Relaxed structures from a DFT study of gaseous Ir(cod); name: (1,5-cyclooctadiene)iridium

They can include metastable forms and fragments. An ion may have rearranged or come apart. Learned potentials proposed many of the starting structures.

The neutral form of Ir(cod) (8 C, 12 H and 1 Ir atoms, doublet), relaxed in ωB97X-D3(BJ):
21
pbc="F F F"
Ir -1.139 -1.464 -0.595
C 1.646 -0.955 0.224
C 0.805 -0.389 1.396
C -0.68 -0.74 1.297
C -1.64 0.121 0.664
C -1.28 1.425 -0.033
C -0.098 1.298 -1.026
C 0.028 -0.098 -1.638
C 0.863 -1.12 -1.07
H 2.023 -1.952 0.502
H 2.54 -0.322 0.066
H 1.21 -0.773 2.345
H 0.912 0.706 1.45
H -1.064 -1.388 2.1
H -2.67 0.081 1.048
H -1.065 2.22 0.706
H -2.177 1.755 -0.583
H 0.849 1.559 -0.528
H -0.225 2.04 -1.829
H -0.132 -0.15 -2.725
H 1.291 -1.854 -1.769

The cation of Ir(cod) (8 C, 12 H and 1 Ir atoms, charge +1, singlet), relaxed in ωB97X-D3(BJ):
21
pbc="F F F"
Ir -1.139 -1.466 -0.58
C 1.663 -0.949 0.238
C 0.843 -0.366 1.404
C -0.633 -0.73 1.276
C -1.597 0.121 0.624
C -1.278 1.445 -0.042
C -0.098 1.325 -1.025
C 0.001 -0.085 -1.598
C 0.827 -1.113 -1.016
H 2.046 -1.943 0.512
H 2.547 -0.326 0.02
H 1.228 -0.751 2.358
H 0.94 0.728 1.455
H -1.027 -1.415 2.041
H -2.643 0.007 0.952
H -1.082 2.212 0.726
H -2.18 1.771 -0.58
H 0.855 1.583 -0.541
H -0.227 2.041 -1.848
H -0.215 -0.183 -2.673
H 1.169 -1.905 -1.702

The anion of Ir(cod) (8 C, 12 H and 1 Ir atoms, charge -1, triplet), relaxed in ωB97X-D3(BJ):
21
pbc="F F F"
Ir -1.176 -1.52 -0.622
C 1.654 -0.947 0.225
C 0.811 -0.372 1.387
C -0.666 -0.746 1.263
C -1.635 0.106 0.636
C -1.281 1.428 -0.028
C -0.09 1.304 -1.005
C 0.013 -0.097 -1.608
C 0.848 -1.124 -1.052
H 2.023 -1.946 0.515
H 2.555 -0.32 0.059
H 1.208 -0.749 2.346
H 0.921 0.725 1.436
H -1.038 -1.403 2.062
H -2.664 0.062 1.02
H -1.083 2.223 0.72
H -2.172 1.753 -0.594
H 0.854 1.568 -0.497
H -0.204 2.046 -1.815
H -0.156 -0.14 -2.694
H 1.278 -1.853 -1.753
